Relaxed structures from a DFT study of F on O's site next to a vacancy of O in HfZrO4 (Pc)

They can include metastable forms and reference structures, such as a clean host or a free molecule. Learned potentials proposed many of the starting structures, and made any amorphous part.

A periodic cell (FHf24O94Zr24, charge -3), relaxed in DD-r2SCAN (20.5% exact exchange):
143
Lattice="-5.2573 -10.0683 5.0593 -5.2122 5.0342 -10.1186 5.2723 -5.0342 -10.1186" pbc="T T T"
Zr -0.103 -1.155 -17.774
O -1.337 0.184 -16.459
O -1.379 -4.849 -16.419
O -0.672 -2.233 -16.118
Hf 0.122 -3.855 -15.226
Hf -2.334 -1.178 -15.202
Hf -2.419 -6.18 -15.105
O -3.863 -5.301 -13.945
O -1.068 -4.937 -13.906
O -3.78 -0.233 -13.947
O -1.216 0.17 -13.899
O -1.578 -2.385 -13.779
F 0.891 -2.724 -13.576
O -4.535 -7.923 -13.358
O -1.897 -7.226 -13.348
O -4.388 -2.831 -13.318
Zr -2.709 1.101 -12.656
Zr -2.753 -8.895 -12.625
Zr -5.321 -6.176 -12.636
Zr -0.112 -6.218 -12.601
Zr 2.562 -3.878 -12.619
Zr -2.468 -3.519 -12.322
Zr -0.317 -1.42 -12.243
O -4.005 -10.277 -11.401
O -1.374 -9.896 -11.364
O 1.271 -5.192 -11.38
O 3.87 -4.838 -11.378
O -3.995 -0.161 -11.38
O -3.998 -5.216 -11.331
O -1.374 -4.964 -11.29
O -1.313 0.309 -11.308
O 1.763 -2.717 -10.972
O -3.329 -7.901 -10.837
O -0.705 -7.266 -10.817
O -5.92 -7.231 -10.798
O -5.897 -2.187 -10.815
O -3.312 2.2 -10.845
O -3.296 -2.929 -10.487
Hf 0.091 -3.763 -10.171
Hf -2.433 -11.251 -10.121
Hf -5.052 -8.95 -10.063
Hf 0.2 -8.917 -10.115
Hf -2.467 -6.234 -10.09
Hf 2.79 -6.198 -10.134
Hf -5.06 -3.902 -10.077
Hf -2.351 -1.174 -10.107
Hf -5.032 1.166 -10.122
O -3.696 -10.161 -8.93
O 1.43 -5.235 -8.87
O 4.041 -4.83 -8.894
O -6.433 0.193 -8.853
O -1.132 -9.908 -8.844
O -3.84 -5.263 -8.814
O -6.446 -4.865 -8.832
O -1.223 -4.823 -8.83
O -3.856 -0.186 -8.84
O -1.233 0.292 -8.792
O 3.326 -7.197 -8.381
O -4.506 2.196 -8.37
O -1.899 -12.25 -8.323
O -4.54 -7.903 -8.284
O 0.713 -7.9 -8.332
O -7.157 -7.207 -8.276
O -1.904 -7.204 -8.287
O 0.712 -2.904 -8.283
O -7.162 -2.164 -8.318
O -4.603 -2.933 -8.192
O -1.955 -2.125 -8.21
Zr -0.161 -1.185 -7.662
Zr -0.119 -11.242 -7.578
Zr -2.762 -8.916 -7.579
Zr 2.481 -8.866 -7.595
Zr -5.387 -6.232 -7.55
Zr -0.137 -6.196 -7.595
Zr -8.004 -3.855 -7.582
Zr -2.779 -3.856 -7.584
Zr 2.468 -3.852 -7.608
Zr -5.39 -1.192 -7.581
Zr -2.783 1.173 -7.583
O -3.958 -10.213 -6.31
O 1.239 -10.232 -6.329
O -1.357 -9.876 -6.302
O -9.26 -5.202 -6.321
O -4.009 -5.21 -6.293
O 1.226 -5.202 -6.344
O -6.647 -4.841 -6.299
O -1.395 -4.848 -6.308
O -4.047 -0.182 -6.299
O -1.4 0.188 -6.29
O -0.77 -12.281 -5.801
O -3.325 -7.863 -5.757
O 1.901 -7.855 -5.833
O 1.932 -2.868 -5.766
O -8.589 -2.818 -5.773
O -5.963 -2.189 -5.762
O -3.345 2.178 -5.782
O -5.918 -7.176 -5.705
O -0.684 -7.205 -5.732
O -3.317 -2.848 -5.729
O -0.694 -2.178 -5.748
Hf 0.194 -13.907 -5.056
Hf -2.449 -11.195 -5.072
Hf -5.045 -8.93 -5.052
Hf -2.422 -6.211 -5.05
Hf -5.063 -3.851 -5.056
Hf 0.19 -3.867 -5.075
Hf 0.259 -8.888 -4.995
Hf -7.672 -6.222 -5.048
Hf -2.428 -1.162 -5.049
O -3.812 -10.232 -3.785
O -1.212 -9.841 -3.78
O -9.054 -5.197 -3.824
O -3.808 -5.218 -3.787
O -6.427 -4.838 -3.786
O -1.186 -4.833 -3.793
O -3.773 -0.085 -3.79
O -1.155 0.17 -3.782
O -1.931 -12.222 -3.279
O -4.532 -2.853 -3.256
O 0.711 -2.894 -3.263
O -4.525 -7.896 -3.217
O -7.186 -7.163 -3.213
O -1.898 -7.19 -3.224
O -1.926 -2.149 -3.232
Zr -2.767 -8.892 -2.509
Zr -5.398 -6.221 -2.527
Zr -0.115 -6.219 -2.536
Zr -2.765 -3.862 -2.533
Zr -0.118 -1.216 -2.527
O -4.022 -10.264 -1.266
O -4.013 -5.23 -1.258
O -1.399 -4.847 -1.255
O -1.402 -9.897 -1.242
O -3.318 -7.899 -0.686
O -5.941 -7.228 -0.71
O -3.351 -2.849 -0.738
O -0.72 -2.177 -0.727
Hf -2.438 -11.272 0.01
Hf -5.067 -8.92 -0.011
Hf -2.433 -6.205 -0.002
O -3.821 -10.263 1.261
O -3.811 -5.223 1.257
O -4.56 -7.912 1.812

A periodic cell (FHf24O94Zr24, charge +1), relaxed in r2SCAN:
143
Lattice="-5.2808 -10.1022 5.078 -5.2348 5.0511 -10.1561 5.2962 -5.0511 -10.1561" pbc="T T T"
Zr -0.097 -1.17 -17.772
O -1.355 -4.86 -16.492
O -1.351 0.2 -16.493
O -0.667 -2.178 -15.951
Hf 0.231 -3.852 -15.26
Hf -2.421 -6.225 -15.23
Hf -2.403 -1.162 -15.234
O -3.794 -5.239 -13.951
O -1.165 -4.826 -13.986
O -3.785 -0.184 -13.968
O -1.129 0.185 -13.969
O -4.524 -7.937 -13.409
O -1.881 -7.201 -13.379
O -4.533 -2.882 -13.421
O 0.743 -2.871 -13.433
O -1.904 -2.162 -13.414
Zr -0.088 -6.165 -12.79
Zr -2.756 -8.912 -12.688
Zr -5.391 -6.232 -12.701
Zr -2.755 -3.856 -12.684
Zr 2.526 -3.855 -12.691
Zr -0.113 -1.189 -12.687
Zr -2.749 1.186 -12.685
O -3.99 -10.277 -11.413
O 1.239 -5.258 -11.425
O -4.034 -5.224 -11.398
O -1.381 -4.95 -11.422
O 3.88 -4.868 -11.416
O -4.006 -0.194 -11.412
O -1.374 0.181 -11.412
O -1.341 -9.843 -11.295
O -3.285 -7.877 -10.877
O -5.941 -7.238 -10.865
O -3.319 -2.874 -10.853
O 1.934 -2.869 -10.87
O -5.946 -2.186 -10.865
O -0.705 -2.221 -10.886
O -3.325 2.191 -10.858
F -0.647 -7.259 -10.836
Hf -5.041 -8.916 -10.154
Hf 2.834 -6.238 -10.156
Hf 0.2 -3.887 -10.152
Hf -2.434 -1.174 -10.156
Hf -5.063 1.17 -10.151
Hf -2.403 -11.281 -10.134
Hf 0.243 -9.07 -10.086
Hf -2.52 -6.166 -10.121
Hf -5.082 -3.865 -10.144
O -3.737 -10.244 -8.891
O 1.439 -5.26 -8.895
O -3.823 -5.228 -8.868
O -6.453 -4.863 -8.879
O -1.196 -4.877 -8.894
O 4.076 -4.862 -8.894
O -3.818 -0.193 -8.89
O -6.455 0.187 -8.887
O -1.182 0.187 -8.892
O -1.877 -7.272 -8.428
O -1.914 -12.238 -8.322
O 0.685 -7.976 -8.325
O -4.549 -7.902 -8.346
O -7.188 -7.221 -8.334
O 3.338 -7.214 -8.332
O -4.557 -2.883 -8.324
O 0.707 -2.898 -8.346
O -7.184 -2.173 -8.329
O -1.92 -2.166 -8.337
O -4.556 2.166 -8.33
Zr -0.112 -11.299 -7.625
Zr -2.772 -8.892 -7.592
Zr 2.51 -8.912 -7.598
Zr -5.419 -6.232 -7.588
Zr -0.133 -6.242 -7.608
Zr -8.041 -3.878 -7.612
Zr 2.499 -3.872 -7.619
Zr -2.768 -3.845 -7.586
Zr -5.401 -1.179 -7.606
Zr -0.126 -1.184 -7.62
Zr -2.764 1.179 -7.615
O -1.378 -9.923 -6.403
O -4.028 -10.295 -6.334
O 1.259 -10.286 -6.322
O -9.296 -5.243 -6.333
O -4.031 -5.237 -6.317
O 1.244 -5.242 -6.338
O -6.664 -4.857 -6.306
O -1.393 -4.875 -6.338
O -4.014 -0.188 -6.339
O -1.38 0.183 -6.342
O -0.718 -12.3 -5.76
O -3.339 -7.906 -5.77
O 1.934 -7.899 -5.788
O -0.72 -7.253 -5.801
O -5.979 -7.246 -5.778
O -8.602 -2.859 -5.78
O -3.341 -2.861 -5.77
O 1.931 -2.863 -5.789
O -5.962 -2.177 -5.755
O -0.709 -2.199 -5.792
O -3.317 2.183 -5.781
Hf 0.185 -13.978 -5.077
Hf -2.436 -11.279 -5.097
Hf -5.08 -8.937 -5.077
Hf 0.198 -8.926 -5.088
Hf -7.718 -6.228 -5.062
Hf -2.448 -6.215 -5.06
Hf -5.085 -3.876 -5.054
Hf 0.195 -3.877 -5.076
Hf -2.431 -1.171 -5.085
O -3.831 -10.296 -3.817
O -1.199 -9.911 -3.841
O -9.099 -5.239 -3.808
O -3.829 -5.226 -3.79
O -6.466 -4.856 -3.763
O -1.193 -4.86 -3.813
O -3.836 -0.182 -3.823
O -1.204 0.195 -3.815
O -1.941 -12.263 -3.254
O -4.568 -7.933 -3.26
O -1.933 -7.215 -3.251
O 0.692 -2.89 -3.254
O -1.945 -2.161 -3.255
O -7.202 -7.209 -3.242
O -4.575 -2.872 -3.229
Zr -2.778 -8.927 -2.545
Zr -5.407 -6.254 -2.526
Zr -0.143 -6.225 -2.545
Zr -2.782 -3.857 -2.516
Zr -0.151 -1.184 -2.537
O -4.033 -10.3 -1.263
O -1.408 -9.911 -1.264
O -1.4 -4.863 -1.256
O -4.013 -5.281 -1.238
O -3.34 -7.929 -0.705
O -5.976 -7.247 -0.719
O -3.392 -2.883 -0.674
O -0.735 -2.202 -0.71
Hf -2.456 -11.283 -0.003
Hf -5.08 -8.939 -0.004
Hf -2.435 -6.248 -0.002
O -3.848 -10.312 1.262
O -3.856 -5.265 1.277
O -4.58 -7.968 1.815

A periodic cell (FHf24O94Zr24, net moment 1 μB), relaxed in r2SCAN:
143
Lattice="-5.2808 -10.1022 5.078 -5.2348 5.0511 -10.1561 5.2962 -5.0511 -10.1561" pbc="T T T"
Zr -0.091 -1.163 -17.772
O -1.345 -4.857 -16.486
O -1.355 0.2 -16.494
O -0.669 -2.174 -15.948
Hf 0.239 -3.844 -15.253
Hf -2.425 -6.222 -15.234
Hf -2.406 -1.159 -15.233
O -1.169 -4.828 -13.982
O -3.791 -0.189 -13.962
O -1.145 0.193 -13.971
O -3.796 -5.241 -13.947
O -4.529 -7.936 -13.412
O -1.888 -7.2 -13.376
O -4.537 -2.887 -13.409
O 0.73 -2.886 -13.41
O -1.906 -2.16 -13.411
Zr -0.097 -6.172 -12.785
Zr -2.757 -8.923 -12.692
Zr -5.392 -6.234 -12.699
Zr -2.757 -3.855 -12.682
Zr 2.522 -3.861 -12.68
Zr -0.114 -1.184 -12.695
Zr -2.752 1.185 -12.686
O -3.995 -10.26 -11.428
O 1.23 -5.263 -11.422
O -4.036 -5.223 -11.396
O -1.385 -4.952 -11.418
O 3.87 -4.883 -11.414
O -4.006 -0.195 -11.404
O -1.373 0.181 -11.414
O -1.343 -9.852 -11.326
O -3.283 -7.88 -10.871
O -5.942 -7.238 -10.866
O 1.931 -2.878 -10.856
O -5.948 -2.183 -10.859
O -0.704 -2.218 -10.88
O -3.329 2.196 -10.872
F -0.66 -7.269 -10.82
O -3.317 -2.87 -10.85
Hf -5.043 -8.924 -10.161
Hf 2.823 -6.256 -10.156
Hf 0.197 -3.887 -10.152
Hf -2.341 -11.263 -10.095
Hf -2.519 -6.171 -10.115
Hf -5.084 -3.861 -10.145
Hf -2.429 -1.168 -10.148
Hf -5.056 1.17 -10.141
Hf 0.199 -9.116 -10.042
O -3.78 -10.271 -8.899
O 1.435 -5.264 -8.895
O -3.83 -5.221 -8.872
O -6.457 -4.862 -8.887
O -1.199 -4.863 -8.894
O 4.074 -4.859 -8.893
O -3.798 -0.179 -8.876
O -6.436 0.185 -8.88
O -1.168 0.187 -8.89
O -4.55 -7.903 -8.36
O -1.905 -7.222 -8.386
O -1.926 -12.243 -8.31
O 0.673 -7.978 -8.291
O -7.191 -7.22 -8.337
O 3.337 -7.208 -8.33
O -4.554 -2.878 -8.327
O 0.704 -2.904 -8.339
O -7.176 -2.169 -8.323
O -1.919 -2.168 -8.335
O -4.554 2.17 -8.322
Zr -0.136 -11.26 -7.664
Zr -2.772 -8.909 -7.623
Zr 2.521 -8.905 -7.584
Zr -5.418 -6.234 -7.599
Zr -0.141 -6.246 -7.604
Zr -8.055 -3.868 -7.622
Zr -2.766 -3.851 -7.59
Zr 2.495 -3.875 -7.623
Zr -5.391 -1.174 -7.601
Zr -0.128 -1.187 -7.62
Zr -2.746 1.206 -7.587
O -1.372 -9.921 -6.388
O -4.02 -10.303 -6.337
O 1.272 -10.283 -6.317
O -9.304 -5.238 -6.341
O -4.031 -5.241 -6.322
O 1.245 -5.242 -6.335
O -6.662 -4.854 -6.322
O -1.396 -4.871 -6.332
O -4.016 -0.185 -6.328
O -1.389 0.146 -6.342
O -0.734 -12.317 -5.765
O -3.325 -7.914 -5.757
O 1.938 -7.899 -5.77
O -5.975 -7.248 -5.795
O -0.707 -7.242 -5.778
O -8.602 -2.863 -5.779
O -3.345 -2.861 -5.778
O 1.93 -2.866 -5.787
O -5.964 -2.176 -5.754
O -0.709 -2.21 -5.784
O -3.319 2.192 -5.767
Hf 0.177 -13.974 -5.081
Hf -2.429 -11.282 -5.101
Hf -5.066 -8.935 -5.083
Hf 0.198 -8.934 -5.091
Hf -7.719 -6.222 -5.083
Hf -2.449 -6.223 -5.057
Hf -5.087 -3.878 -5.062
Hf 0.19 -3.884 -5.073
Hf -2.437 -1.18 -5.078
O -3.828 -10.304 -3.817
O -1.198 -9.913 -3.836
O -9.1 -5.244 -3.819
O -3.831 -5.223 -3.794
O -6.472 -4.853 -3.781
O -1.194 -4.862 -3.805
O -3.839 -0.188 -3.816
O -1.206 0.193 -3.814
O -4.555 -7.933 -3.28
O -7.205 -7.214 -3.293
O 0.689 -2.895 -3.253
O -1.943 -12.263 -3.248
O -1.933 -7.214 -3.24
O -4.582 -2.872 -3.238
O -1.95 -2.169 -3.246
Zr -2.78 -8.929 -2.549
Zr -5.415 -6.259 -2.54
Zr -0.148 -6.227 -2.54
Zr -2.8 -3.862 -2.497
Zr -0.157 -1.189 -2.536
O -4.036 -10.301 -1.265
O -1.409 -9.912 -1.265
O -4.026 -5.311 -1.23
O -1.405 -4.865 -1.247
O -6.012 -7.334 -0.833
O -3.335 -7.936 -0.703
O -3.4 -2.892 -0.674
O -0.734 -2.207 -0.704
Hf -2.458 -11.283 -0.006
Hf -5.082 -8.941 -0.007
Hf -2.445 -6.246 0.006
O -3.852 -10.323 1.261
O -3.812 -5.231 1.301
O -4.572 -7.957 1.792

A periodic cell (FHf24O94Zr24, charge -3), relaxed in r2SCAN:
143
Lattice="-5.2808 -10.1022 5.078 -5.2348 5.0511 -10.1561 5.2962 -5.0511 -10.1561" pbc="T T T"
Zr -0.1 -1.161 -17.837
O -1.383 -4.867 -16.483
O -1.34 0.187 -16.518
O -0.668 -2.241 -16.156
Hf 0.141 -3.885 -15.302
Hf -2.343 -1.18 -15.261
Hf -2.428 -6.197 -15.165
O -3.873 -5.32 -13.994
O -1.07 -4.933 -13.961
O -3.793 -0.238 -13.997
O -1.216 0.187 -13.952
O -1.626 -2.351 -13.791
F 0.87 -2.742 -13.637
O -4.558 -7.951 -13.407
O -1.908 -7.24 -13.398
O -4.42 -2.85 -13.365
Zr -2.762 -8.923 -12.676
Zr -5.343 -6.196 -12.686
Zr -0.111 -6.233 -12.655
Zr 2.571 -3.89 -12.668
Zr -2.72 1.105 -12.707
Zr -2.496 -3.535 -12.363
Zr -0.314 -1.424 -12.284
O -4.022 -10.313 -11.44
O -1.382 -9.927 -11.403
O -4.016 -5.233 -11.371
O 1.274 -5.211 -11.415
O 3.882 -4.853 -11.417
O -4.01 -0.165 -11.418
O -1.317 0.302 -11.351
O -1.382 -4.977 -11.329
O 1.762 -2.718 -11.018
O -3.341 -7.925 -10.877
O -0.705 -7.29 -10.857
O -3.325 2.209 -10.88
O -5.945 -7.256 -10.835
O -5.925 -2.196 -10.85
O -3.321 -2.927 -10.53
Hf -2.443 -11.289 -10.162
Hf 0.202 -8.946 -10.156
Hf 2.807 -6.22 -10.173
Hf 0.097 -3.784 -10.208
Hf -5.052 1.169 -10.162
Hf -5.074 -8.982 -10.104
Hf -2.476 -6.258 -10.129
Hf -5.084 -3.917 -10.117
Hf -2.359 -1.177 -10.14
O -3.709 -10.197 -8.963
O -1.133 -9.939 -8.878
O 1.443 -5.257 -8.901
O -6.471 -4.878 -8.863
O -1.221 -4.841 -8.862
O 4.065 -4.846 -8.927
O -3.871 -0.192 -8.874
O -6.46 0.197 -8.889
O -3.851 -5.282 -8.848
O -1.235 0.296 -8.826
O -1.918 -12.288 -8.355
O 0.712 -7.93 -8.362
O 3.338 -7.219 -8.405
O -4.531 2.197 -8.397
O -4.561 -7.931 -8.316
O -7.194 -7.225 -8.305
O -1.915 -7.227 -8.319
O 0.715 -2.917 -8.322
O -7.199 -2.169 -8.349
O -1.959 -2.137 -8.254
O -4.624 -2.946 -8.224
Zr -0.157 -1.19 -7.694
Zr -0.119 -11.28 -7.61
Zr -2.772 -8.946 -7.611
Zr 2.491 -8.898 -7.627
Zr -5.411 -6.254 -7.58
Zr -0.136 -6.217 -7.624
Zr -8.04 -3.869 -7.612
Zr -2.789 -3.873 -7.613
Zr 2.481 -3.865 -7.639
Zr -5.414 -1.199 -7.618
Zr -2.791 1.176 -7.618
O 1.23 -5.222 -6.363
O 1.242 -10.269 -6.349
O -3.977 -10.246 -6.333
O -1.365 -9.908 -6.323
O -9.305 -5.219 -6.34
O -4.029 -5.228 -6.314
O -6.679 -4.855 -6.318
O -1.403 -4.866 -6.328
O -4.058 -0.192 -6.325
O -1.405 0.187 -6.313
O -0.775 -12.325 -5.821
O -3.34 -7.886 -5.776
O 1.914 -7.883 -5.848
O -0.687 -7.233 -5.75
O 1.94 -2.875 -5.787
O -8.626 -2.823 -5.789
O -5.987 -2.195 -5.779
O -0.698 -2.193 -5.771
O -3.352 2.183 -5.805
O -5.945 -7.205 -5.726
O -3.329 -2.857 -5.748
Hf 0.197 -13.953 -5.076
Hf -2.456 -11.232 -5.095
Hf -5.064 -8.96 -5.073
Hf -7.703 -6.243 -5.069
Hf -2.431 -6.233 -5.07
Hf -5.084 -3.862 -5.077
Hf 0.193 -3.882 -5.096
Hf -2.432 -1.171 -5.07
Hf 0.262 -8.918 -5.015
O -3.825 -10.27 -3.8
O -1.214 -9.872 -3.795
O -9.089 -5.218 -3.836
O -3.821 -5.238 -3.801
O -6.451 -4.849 -3.798
O -1.187 -4.846 -3.807
O -3.786 -0.093 -3.807
O -1.156 0.173 -3.797
O -1.942 -12.262 -3.295
O -4.556 -2.863 -3.267
O 0.712 -2.904 -3.276
O -4.55 -7.925 -3.231
O -7.22 -7.184 -3.228
O -1.912 -7.211 -3.234
O -1.937 -2.154 -3.244
Zr -2.778 -8.921 -2.521
Zr -5.42 -6.242 -2.539
Zr -0.114 -6.24 -2.546
Zr -2.776 -3.876 -2.545
Zr -0.118 -1.219 -2.538
O -4.04 -10.3 -1.268
O -4.033 -5.248 -1.26
O -1.406 -4.861 -1.257
O -1.41 -9.93 -1.244
O -3.334 -7.923 -0.687
O -5.966 -7.254 -0.71
O -3.363 -2.858 -0.735
O -0.722 -2.186 -0.726
Hf -2.447 -11.311 0.009
Hf -5.088 -8.951 -0.014
Hf -2.444 -6.226 -0.006
O -3.834 -10.299 1.266
O -3.826 -5.245 1.261
O -4.586 -7.941 1.819
